Relaxed structures from a DFT study of an O vacancy near the interface of amorphous HfO2 on amorphous InGaZn4O7

They can include metastable forms and reference structures, such as a clean host or a free molecule. Learned potentials proposed many of the starting structures, and made any amorphous part.

A periodic cell (Ga11Hf40In11O156Zn44), relaxed in HSE06:
262
Lattice="11 0 0 0 11 0 0 0 26.5684" pbc="T T T"
O 4.504 8.621 0.065
O 3.041 6.486 0.587
O 10.944 7.09 0.598
In 1.473 2.624 0.838
O 6.92 9.097 0.921
Zn 7.354 7.187 1.109
Zn 10.804 10.871 1.082
O 1.869 10.043 1.153
O 6.205 5.604 1.27
Zn 2.937 8.443 1.314
Zn 5.884 1.841 1.429
O 1.412 4.579 1.447
O 5.143 0.013 1.514
In 8.226 10.618 1.7
Zn 4.432 5.981 1.937
O 10.837 1.833 2.017
Zn 3.28 0.112 2.086
Zn 10.261 7.753 2.297
O 7.644 1.588 2.401
O 2.591 1.899 2.456
O 5.248 3.385 2.463
Zn 5.619 9.243 2.454
O 8.844 4.197 2.699
Zn 6.868 4.376 2.683
O 4.283 7.887 2.742
Ga 9.223 2.423 2.773
O 8.446 7.266 2.79
Zn 1.496 5.202 3.239
O 3.455 5.525 3.634
O 7.028 9.984 3.631
Zn 0.924 1.902 3.701
In 3.696 3.238 3.729
O 0.115 6.47 3.727
O 10.318 9.087 3.95
O 3.925 10.612 3.958
In 8.968 5.703 4.169
Zn 5.739 0.261 4.363
O 1.711 3.565 4.442
Ga 3.74 7.216 4.425
Zn 8.205 8.671 4.405
O 9.901 1.877 4.495
O 6.997 4.906 4.614
O 2.218 8.352 4.609
Zn 10.074 10.921 4.597
Ga 0.445 7.904 4.858
O 4.981 2.11 5.011
O 1.246 0.33 5.075
Ga 2.714 10.078 5.164
Zn 6.324 3.39 5.512
O 8.235 7.197 5.682
O 5.045 7.458 5.664
Zn 0.949 4.639 5.948
O 9.955 4.936 5.886
Zn 9.51 3.027 6.095
Zn 6.466 6.169 6.093
O 8.903 10.464 6.095
O 5.985 10.896 6.37
O 2.174 5.991 6.508
Ga 1.148 1.329 6.646
O 0.031 7.918 6.629
Zn 4.625 1.322 6.754
O 7.715 2.44 6.751
Zn 5.335 9.037 6.759
Ga 7.659 0.524 6.925
O 0.382 2.947 6.946
O 5.327 4.546 6.918
O 3.332 9.632 6.864
In 9.417 6.554 7.337
Zn 10.125 9.572 7.339
O 2.815 1.195 7.424
Zn 3.643 5.256 7.509
O 0.173 0.217 7.747
Zn 1.835 7.492 7.729
O 7.607 5.528 8.014
In 6.557 3.663 8.435
O 6.315 8.352 8.359
O 5.223 2.03 8.497
Ga 2.644 10.453 8.46
O 7.694 0.259 8.737
Zn 0.628 3.888 8.727
O 10.668 5.585 8.748
O 9.365 8.4 8.755
O 3.499 6.866 8.917
O 1.505 9.031 8.893
O 2.584 4.122 8.967
Zn 3.305 2.333 9.219
Ga 0.255 0.911 9.457
Zn 4.608 8.358 9.465
Zn 5.738 0.532 9.588
In 6.713 6.46 9.625
O 4.188 10.254 9.596
O 2.047 0.744 9.849
O 10.689 2.576 9.826
In 7.68 9.345 9.8
O 5.359 4.883 10.066
In 10.912 8.936 10.275
Zn 8.26 1.344 10.423
O 7.365 3.11 10.405
O 10.12 10.869 10.4
In 3.319 5.481 10.487
Ga 10.259 5.923 10.479
O 8.412 6.117 10.889
O 6.049 7.99 10.863
O 4.067 2.079 11.056
O 0.49 7.137 11.089
O 6.893 10.986 11.082
Zn 5.573 3.323 11.376
O 8.911 8.875 11.492
In 3.337 10.975 11.533
Zn 8.415 4.26 11.625
O 10.415 4.551 11.718
Zn 10.765 2.622 11.782
O 1.607 9.812 11.96
O 2.292 4.598 12.106
O 3.706 6.899 12.107
Zn 2.048 7.956 12.159
O 9.077 1.595 12.291
Zn 9.422 10.615 12.25
Zn 2.75 2.665 12.415
Zn 8.286 7.391 12.543
Ga 5.162 7.95 12.572
O 4.712 9.736 12.595
Zn 6.373 10.782 12.935
O 1.019 1.831 12.996
Zn 0.569 5.448 13.067
O 5.144 4.01 13.176
O 6.533 7.043 13.435
O 3.727 0.941 13.471
O 8.174 4.101 13.555
Zn 3.486 5.116 13.635
Zn 1.053 10.863 13.697
O 6.536 1.616 13.78
Ga 8.261 2.27 13.85
O 1.392 7.127 13.779
O 9.545 6.67 13.869
O 10.202 9.982 13.896
Zn 6.482 5.095 13.974
Zn 10.743 8.126 14.317
O 7.155 9.608 14.307
O 2.959 3.203 14.413
O 10.936 4.269 14.634
Zn 4.083 10.273 14.618
Hf 4.81 2.236 14.687
O 4.516 8.225 14.754
O 2.19 9.752 14.916
Hf 1.139 2.697 14.993
O 9.287 1.528 15.177
Hf 9.272 5.259 15.313
Hf 2.582 7.726 15.417
Hf 8.736 10.331 15.394
O 3.104 5.769 15.453
Hf 6.505 7.856 15.546
O 7.261 5.903 15.607
O 0.96 0.88 15.651
O 4.779 0.698 16.038
O 5.106 3.778 16.042
O 0.644 7.979 16.14
O 8.469 8.349 16.116
O 8.19 3.774 16.226
O 7.541 0.464 16.581
O 10.233 10.006 16.658
O 1.857 3.296 16.815
Hf 1.301 10.267 16.867
O 5.397 6.574 17.032
Hf 3.401 4.625 17.116
O 9.821 6.022 17.084
O 5.872 9.101 17.056
Hf 8.741 2.089 17.203
O 2.897 8.742 17.203
Hf 6.611 4.726 17.372
Hf 10.11 8.016 17.454
Hf 5.839 0.065 17.693
O 10.274 3.512 18.022
O 1.934 0.644 18.154
Hf 4.47 7.918 18.21
O 10.146 1.045 18.296
O 7.241 2.836 18.313
O 3.007 6.207 18.335
Hf 0.915 2.288 18.507
O 4.903 4.268 18.496
O 0.368 9.348 18.626
O 7.716 5.813 18.728
O 8.784 8.655 18.922
O 7.476 0.24 19.043
O 4.645 9.892 18.992
Hf 9.603 5.109 19.145
O 5.101 1.472 19.227
O 2.334 3.785 19.201
O 0.304 6.766 19.239
Hf 9.37 10.605 19.535
O 5.675 7.446 19.846
Hf 4.21 3.222 20.07
Hf 1.87 5.646 20.076
Hf 7.214 1.975 20.302
O 8.676 3.613 20.323
Hf 7.698 7.679 20.292
Hf 1.128 8.763 20.344
O 0.603 2.019 20.508
O 2.811 7.537 20.599
Hf 4.363 10.966 20.613
O 10.961 4.672 20.725
O 8.982 1.091 20.853
O 9.011 6.385 20.908
O 2.427 10.229 20.989
O 10.929 10.352 20.993
O 5.922 3.42 21.08
O 3.339 1.672 21.172
O 3.547 4.885 21.241
O 8.412 9.521 21.285
O 6.155 0.545 21.458
Hf 9.974 2.741 21.571
Hf 4.741 7.394 21.683
Hf 1.575 0.861 21.914
O 0.123 7.889 21.908
O 4.819 9.436 21.889
O 6.794 7.986 22.182
O 1.471 5.856 22.329
Hf 10.278 5.873 22.403
O 7.882 2.58 22.64
O 5.766 5.895 22.625
Hf 9.9 9.969 22.742
Hf 6.637 10.063 22.745
O 10.768 1.147 22.948
O 1.705 3 22.865
Hf 6.52 4.062 22.953
Hf 2.882 4.48 23.148
O 10.341 3.951 23.183
O 8.354 5.545 23.44
O 3.629 7.528 23.375
Hf 1.592 7.658 23.467
O 4.626 3.412 23.576
O 0.827 9.605 23.586
O 8.329 10.926 23.587
O 9.04 8.343 23.752
O 2.279 0.758 23.887
Hf 7.171 7.101 24.096
O 5.769 0.573 24.239
O 0.044 6.668 24.434
Hf 0.502 2.424 24.532
O 6.206 8.932 24.517
Hf 7.745 1.534 24.694
O 2.533 5.708 24.757
Hf 4.029 1.808 24.857
O 7.187 3.606 24.934
Zn 9.169 4.179 24.859
O 9.53 2.164 25.13
O 5.678 6.132 25.198
Hf 3.992 7.179 25.42
O 2.123 8.308 25.351
Hf 1.725 10.36 25.429
O 2.427 2.98 25.457
Hf 9.955 7.989 25.547
O 0.061 4.152 25.721
O 3.703 0.027 25.819
O 8.236 7.072 25.916
O 10.679 9.753 25.964
O 0.804 1.073 26.138
Hf 5.662 10.237 26.106
O 5.111 2.596 26.318
Zn 5.926 4.4 26.259
O 7.321 0.498 26.372
Hf 1.183 5.696 26.372

A periodic cell (Ga22Hf80In22O313Zn88, charge +2), relaxed in HSE06:
525
Lattice="11 11 0 -11 11 0 0 0 26.5684" pbc="T T T"
O 4.495 8.577 0.123
O -6.756 8.631 0.177
O -0.134 17.958 0.411
O 2.977 6.463 0.642
O -0.027 7.122 0.554
O 2.937 17.409 0.665
In 1.375 2.568 0.827
In 1.543 13.422 0.844
O -4.276 8.908 0.884
O -1.299 9.474 0.858
O 6.905 9.028 0.973
Zn 0.153 10.747 1.038
Zn -3.641 7.056 1.106
Zn -3.515 18.116 1.1
O -4.81 5.509 1.334
Zn -10.62 10.858 1.305
Zn -4.926 12.792 1.293
O -4.773 16.579 1.312
Zn 2.879 8.339 1.387
Zn 5.141 12.922 1.438
O 1.3 4.503 1.474
Zn -8.234 8.316 1.508
O 1.884 9.936 1.455
In -3.042 10.45 1.542
O -5.759 10.963 1.495
O 5.22 11.013 1.529
O 1.288 15.383 1.475
O 1.047 20.183 1.679
In 7.475 10.852 1.775
Zn 4.465 6.034 1.961
O -0.065 12.545 2.033
Zn 4.436 16.982 2.002
O -0.142 1.572 2.098
Zn -0.816 7.902 2.184
O -3.109 12.402 2.231
Zn -0.429 18.832 2.174
Zn 3.305 10.946 2.266
Zn -7.327 11.411 2.348
Zn 5.595 8.955 2.532
Zn -5.468 9.075 2.49
O 2.758 12.845 2.454
O -8.426 12.888 2.459
O -5.578 14.169 2.517
O 5.291 14.348 2.616
O -2.045 4.138 2.695
Zn -4.044 4.286 2.693
Ga -1.646 13.35 2.742
O -2.082 15.109 2.668
Zn -4.071 15.336 2.677
O -2.315 18.313 2.674
O -2.558 7.241 2.781
O 7.797 12.528 2.772
Ga -1.645 2.395 2.932
O -6.823 7.798 2.877
O 4.187 7.793 2.875
Zn 1.503 5.203 3.212
Zn 1.505 16.148 3.195
O -3.953 9.925 3.541
O 3.504 5.422 3.593
O 0.131 6.513 3.669
O 6.935 9.872 3.663
Zn 1.025 12.822 3.716
In -7.201 14.279 3.733
O 3.446 16.433 3.661
O 0.211 17.536 3.673
Zn 1.028 1.9 3.801
O -0.734 9.175 3.915
In 3.726 14.251 3.88
O -6.96 10.573 4.045
O -0.729 20.242 4.009
In -1.948 5.708 4.138
O 3.966 10.591 4.072
In -1.927 16.725 4.074
O 1.798 3.571 4.442
Zn -2.769 8.66 4.408
Zn 8.319 8.69 4.36
Zn -5.134 11.21 4.433
O 1.717 14.513 4.444
Zn 5.751 11.197 4.505
O -1.024 12.883 4.485
O -0.908 1.942 4.623
O -3.889 4.859 4.615
O 2.188 8.369 4.594
O -3.896 15.901 4.575
Ga 3.607 18.058 4.645
Ga 3.594 7.028 4.655
Zn -0.858 10.949 4.72
O 2.211 19.392 4.652
Ga 0.406 7.962 4.782
Zn 10.166 10.996 4.823
Ga 0.421 19.001 4.811
O -5.943 13.092 5.012
O -9.651 11.346 5.124
O 1.276 11.315 5.108
O 5.034 13.09 5.084
Ga 2.72 10.03 5.227
Ga -8.228 10.061 5.221
Zn -4.585 14.389 5.499
Zn 6.419 14.356 5.521
O -2.69 18.192 5.603
O -2.713 7.193 5.665
O -5.927 7.413 5.692
O 5.065 7.411 5.691
O -0.939 15.979 5.816
Zn 1.072 4.717 5.915
O -0.93 4.988 5.879
Zn 1.051 15.71 5.923
Zn -4.456 17.173 6.046
Zn -4.472 6.143 6.074
O -2.097 10.437 6.109
Zn -1.409 14.082 6.073
Zn -1.401 3.106 6.207
O 2.429 6.116 6.202
O 8.895 10.456 6.158
O 2.394 17.101 6.285
O -4.96 10.885 6.395
O 5.997 10.862 6.465
O 0.102 7.951 6.587
O 0.087 18.94 6.605
Ga 1.227 1.393 6.679
Ga 1.188 12.361 6.666
O -3.201 13.451 6.727
Zn -5.617 9.001 6.77
Zn 5.33 8.96 6.843
Zn 4.681 12.338 6.825
Zn -6.294 12.361 6.768
O 7.792 13.447 6.784
O 3.281 9.493 6.924
O -7.64 9.555 6.914
O 0.477 14.014 6.924
O -5.621 15.523 6.867
O 5.365 15.527 6.891
O 0.524 3.045 6.954
Ga -3.284 11.546 6.957
Ga 7.68 11.531 6.989
In -1.533 6.593 7.331
In -1.539 17.584 7.301
Zn -0.809 9.588 7.357
O 2.855 12.124 7.406
O -8.108 12.169 7.424
Zn -0.811 20.591 7.395
Zn 3.748 5.353 7.475
Zn 3.721 16.318 7.516
Zn 2.024 7.707 7.561
Zn 1.968 18.651 7.603
O 0.128 0.337 7.707
O 0.102 11.32 7.72
O -3.364 5.553 7.994
O -3.369 16.577 7.962
O -4.655 8.369 8.374
O 6.293 8.358 8.435
In -4.409 14.719 8.434
In 6.577 14.696 8.447
Ga -8.309 10.49 8.489
Ga 2.676 10.478 8.512
O -5.736 13.073 8.505
O 5.245 13.055 8.546
O -0.313 5.606 8.738
O -1.627 8.418 8.732
Zn 0.645 14.907 8.726
O -0.318 16.592 8.71
Zn 0.67 3.932 8.75
O 3.503 6.911 8.77
O -3.294 11.297 8.759
O 7.699 11.288 8.79
O -1.616 19.41 8.752
O 1.467 20.131 8.832
O 2.63 4.189 8.918
O 1.457 9.123 8.872
O 2.614 15.176 8.908
O 3.489 17.922 8.867
Zn -7.663 13.393 9.211
Zn 3.324 13.389 9.239
Ga 0.267 0.951 9.448
Zn -6.364 8.38 9.482
Ga 0.254 11.946 9.454
In -4.247 6.489 9.618
O -6.79 10.282 9.621
O 4.193 10.267 9.649
Zn 5.746 11.546 9.646
Zn -5.25 11.583 9.618
In -4.24 17.53 9.602
Zn 4.578 8.333 9.686
O -0.292 2.622 9.814
In -3.312 9.382 9.805
In 7.713 9.373 9.841
O -8.935 11.803 9.837
O 2.055 11.821 9.833
O -0.305 13.615 9.82
O 5.355 15.934 10.031
O -5.624 15.968 10.04
In -0.112 8.965 10.259
In -0.059 19.965 10.292
In 3.322 5.576 10.428
O -0.891 10.904 10.38
O 10.139 10.905 10.383
Zn -2.738 12.389 10.435
Zn 8.262 12.396 10.44
O -3.634 14.16 10.404
O 7.376 14.167 10.416
Ga -0.707 16.953 10.446
Ga -0.719 5.955 10.466
In 3.305 16.537 10.465
O -2.561 6.142 10.884
O -4.934 8.01 10.864
O 6.231 8.068 10.94
O -2.55 17.141 10.855
O -6.926 13.14 11.048
O 0.563 18.144 11.024
O 0.487 7.184 11.077
O -4.098 11.018 11.092
O 6.933 11.029 11.121
O 4.077 13.132 11.063
Zn -5.431 14.4 11.36
Zn 5.575 14.386 11.371
O -2.08 8.901 11.481
In -7.658 11.012 11.542
O -2.001 19.888 11.495
Zn -2.548 4.298 11.637
O 3.737 7.343 11.583
In 3.328 11.042 11.556
Zn -2.561 15.304 11.624
O -0.531 4.59 11.71
O -0.565 15.59 11.702
Zn -0.23 2.652 11.77
Zn -0.23 13.66 11.777
O -9.39 9.837 11.937
O 1.575 9.93 11.97
O 2.425 4.734 12.145
Zn 2.026 8.068 12.104
O 2.309 15.636 12.089
O 3.714 17.936 12.073
Zn -1.556 10.648 12.238
Zn 9.442 10.656 12.233
Zn 2.058 18.981 12.156
O -1.914 12.624 12.287
O 9.094 12.637 12.293
Zn -8.244 13.727 12.394
Zn 2.746 13.713 12.424
Zn -2.687 7.415 12.546
Zn -2.734 18.416 12.512
Ga -5.828 7.966 12.573
Ga 5.168 8.037 12.586
O -6.283 9.751 12.59
O 4.731 9.837 12.632
Zn -4.622 10.793 12.939
O 1.042 1.874 12.961
Zn 6.399 10.838 12.96
O 1.012 12.9 13.004
Zn 0.59 5.499 13.068
Zn 0.571 16.457 13.065
O -5.851 15.007 13.193
O 5.15 15.046 13.178
O -4.446 7.05 13.417
O 6.51 7.021 13.407
O -7.258 11.947 13.455
O 3.688 12.015 13.472
O -2.799 4.135 13.557
O -2.809 15.111 13.551
Zn 3.489 16.146 13.64
O 1.452 7.175 13.715
Zn -9.945 10.875 13.685
Zn 1.042 10.922 13.713
Zn 3.495 4.989 13.801
O -4.45 12.615 13.801
O 6.549 12.66 13.796
O 1.38 18.139 13.758
O -1.424 6.687 13.871
O -0.798 9.998 13.879
Ga -2.73 13.283 13.852
Ga 8.277 13.307 13.858
O -1.489 17.679 13.875
O -0.795 20.997 13.875
Zn -4.494 5.111 13.968
Zn -4.5 16.094 13.956
Zn -0.233 8.152 14.295
O -3.836 9.599 14.29
O 7.162 9.581 14.264
Zn -0.277 19.13 14.296
O 2.941 3.16 14.424
O 2.959 14.263 14.428
O -0.054 4.301 14.627
O 4.487 8.153 14.622
Zn -6.916 10.26 14.603
Zn 4.058 10.313 14.592
O -0.067 15.297 14.644
O -6.484 8.208 14.726
Hf -6.185 13.209 14.694
Hf 4.806 13.277 14.679
O -8.809 9.746 14.896
O 2.19 9.767 14.918
Hf 1.103 2.689 14.986
Hf 1.147 13.735 15.007
O -1.717 12.527 15.181
O 9.315 12.553 15.17
Hf -1.707 5.286 15.34
Hf -1.737 16.267 15.328
Hf 2.569 7.73 15.393
Hf -2.26 10.338 15.374
Hf 8.728 10.332 15.353
Hf 2.562 18.735 15.402
O 3.04 5.758 15.507
Hf 6.497 7.835 15.494
Hf -4.486 7.857 15.513
O 3.096 16.788 15.468
O -3.721 5.914 15.608
O -10.048 11.855 15.59
O 0.962 11.901 15.626
O -3.75 16.89 15.606
O -6.225 11.676 16.029
O 4.764 11.709 15.999
O -5.939 14.769 16.046
O 5.107 14.795 16.05
O 0.629 7.941 16.114
O -2.526 8.354 16.107
O 0.623 18.963 16.129
O -2.553 19.348 16.093
O -2.792 3.786 16.226
O -2.822 14.766 16.231
O 7.529 11.474 16.523
O -0.75 10.008 16.619
O -3.457 11.447 16.578
O -0.784 21.003 16.606
O 1.796 3.296 16.814
Hf -9.718 10.268 16.849
O 1.85 14.341 16.839
O 5.826 9.102 16.944
Hf 1.303 10.285 16.861
O -5.616 6.544 17.01
O 5.367 6.56 16.994
O -5.123 9.09 17.012
O -1.176 6.029 17.137
Hf 3.406 15.659 17.139
O -1.203 17.021 17.124
Hf 3.348 4.61 17.176
O -8.119 8.737 17.193
O 2.887 8.741 17.178
Hf -2.267 13.07 17.21
Hf 8.736 13.078 17.191
Hf -4.397 4.719 17.364
Hf -0.91 8.04 17.439
Hf -4.432 15.688 17.353
Hf -0.934 19.033 17.423
Hf 5.835 11.058 17.632
Hf -5.154 11.052 17.681
O -0.75 14.489 18.023
O -0.767 3.505 18.069
O -9.085 11.673 18.084
O 1.944 11.692 18.085
Hf -6.516 7.915 18.164
Hf 4.463 7.91 18.16
O -0.868 1.025 18.276
O -0.872 12.023 18.319
O -3.775 13.817 18.315
O 7.236 13.837 18.298
O 2.977 6.209 18.367
O 3.015 17.228 18.391
Hf 0.883 2.283 18.509
Hf 0.911 13.292 18.509
O -6.129 15.226 18.509
O 4.897 15.246 18.511
O 0.334 9.363 18.628
O 0.287 20.379 18.602
O -3.349 16.784 18.733
O -3.319 5.808 18.754
O -2.241 8.63 18.923
O 4.735 9.857 18.942
O -2.269 19.626 18.9
O -6.294 9.854 18.965
O -3.536 11.223 19.042
O 7.465 11.236 18.981
O 2.308 3.773 19.208
Hf -1.451 5.088 19.197
O -5.92 12.448 19.231
O 5.087 12.466 19.198
Hf -1.474 16.052 19.154
O 2.32 14.769 19.251
O 0.336 17.834 19.321
O 0.304 6.828 19.371
Hf 9.336 10.579 19.528
Hf -1.654 10.573 19.563
O -5.382 7.4 19.832
O 5.608 7.39 19.81
Hf 1.84 5.643 20.107
Hf -6.83 14.18 20.091
Hf 4.19 14.203 20.088
Hf 1.841 16.638 20.102
Hf 7.188 12.948 20.25
Hf -3.362 18.62 20.241
Hf -3.343 7.65 20.288
Hf -3.821 12.926 20.314
Hf 1.024 19.716 20.315
O -2.385 3.613 20.373
Hf 1.049 8.723 20.363
O -2.36 14.561 20.355
O 0.591 1.975 20.515
Hf 4.349 10.933 20.537
O 0.625 12.946 20.511
O -8.631 10.246 20.616
O 2.39 10.266 20.555
Hf -6.674 10.912 20.572
O 2.729 7.534 20.667
O -0.078 15.626 20.683
O -0.082 4.642 20.753
O 8.954 12.095 20.801
O 2.671 18.536 20.79
O -2.048 12.054 20.871
O -2.038 17.339 20.881
O -2.027 6.371 20.951
O -0.162 21.299 21.007
O -0.137 10.284 21.051
O -5.122 14.36 21.107
O 5.909 14.351 21.112
O 3.567 4.956 21.19
O -7.703 12.613 21.177
O 3.331 12.622 21.176
O 3.614 15.986 21.201
O -2.666 9.459 21.295
O 8.342 9.481 21.274
O -4.875 11.457 21.448
O 6.157 11.489 21.41
Hf -0.996 13.662 21.539
Hf -1.042 2.705 21.571
Hf 4.666 7.35 21.645
Hf -6.295 7.284 21.667
Hf -9.473 11.686 21.808
Hf 1.582 11.663 21.828
O -6.318 9.368 21.897
O 4.723 9.407 21.871
O -0.032 18.894 21.964
O -0.052 7.946 22.087
O 6.697 7.93 22.112
O -4.306 7.927 22.167
O 1.402 5.9 22.33
O 1.401 16.812 22.279
Hf -0.788 16.813 22.39
Hf -0.774 5.859 22.468
O 5.726 5.836 22.625
Hf 6.638 9.991 22.639
O -5.213 5.819 22.679
Hf -4.447 9.971 22.719
O -3.197 13.464 22.674
O 7.922 13.492 22.696
Hf -1.147 9.818 22.836
Hf -1.087 20.783 22.816
O -0.193 1.136 22.934
O -0.162 12.086 22.936
O 1.767 3.227 22.962
O -9.654 9.706 23.028
O 1.675 9.677 23.008
O 1.739 14.181 22.961
Hf -4.485 15.005 22.967
Hf 6.565 14.997 22.961
Hf 2.981 4.66 23.14
Hf 2.955 15.612 23.137
O -0.667 3.897 23.218
O -0.717 14.867 23.154
Hf 1.608 18.638 23.295
O 3.577 7.235 23.365
O -2.746 16.407 23.41
O 3.6 18.185 23.367
O -2.701 5.431 23.466
Hf 1.544 7.68 23.458
O -2.759 10.814 23.575
O 8.306 10.794 23.562
O -6.394 14.421 23.635
O 4.629 14.422 23.583
O -2.108 19.094 23.606
O -2.18 8.222 23.797
O -8.722 11.921 23.791
O 2.374 11.935 23.776
Hf -3.927 18.007 24.01
Hf -3.898 7.019 24.105
O -5.339 11.52 24.253
O 5.762 11.59 24.252
O 0.025 17.604 24.297
Hf 0.542 2.474 24.442
O -0.018 6.682 24.504
O -4.991 8.827 24.522
O 6.122 8.875 24.461
Hf 0.516 13.411 24.476
Hf -3.272 12.454 24.63
Hf 7.816 12.454 24.632
O -0.195 9.606 24.712
Hf 4.046 12.831 24.77
Zn -1.886 15.061 24.846
Zn -1.86 4.107 24.909
O 2.486 5.629 24.872
Hf -6.988 12.822 24.857
O 2.485 16.602 24.864
O -0.383 20.626 24.907
Hf -9.278 10.368 24.99
Hf 1.857 10.382 24.995
O -3.837 14.522 24.971
O 7.165 14.506 24.972
O -1.419 2.073 25.132
O -1.484 13.027 25.087
O 5.596 6.067 25.214
O 2.108 19.358 25.154
O -5.422 6.128 25.292
O 2.184 8.373 25.287
Hf -1.103 18.827 25.386
Hf 3.926 7.126 25.465
Hf 3.866 18.131 25.496
O 2.351 2.83 25.59
Hf -1.153 8.062 25.639
O 2.353 13.857 25.561
O 3.709 10.982 25.743
O -0.047 15.06 25.69
O 0.008 4.072 25.774
O -7.429 10.963 25.775
O -2.853 18.005 25.836
O -2.796 6.939 25.912
Hf -5.505 10.132 26.044
Hf 5.615 10.153 25.995
O 0.821 11.823 26.039
O -10.165 11.763 26.215
Zn 5.916 15.408 26.245
O -3.781 11.368 26.316
O 7.324 11.388 26.326
O -5.923 13.577 26.348
O 4.948 13.7 26.315
Zn -5.094 15.383 26.259
Hf 1.097 5.651 26.384
Hf 1.119 16.509 26.396
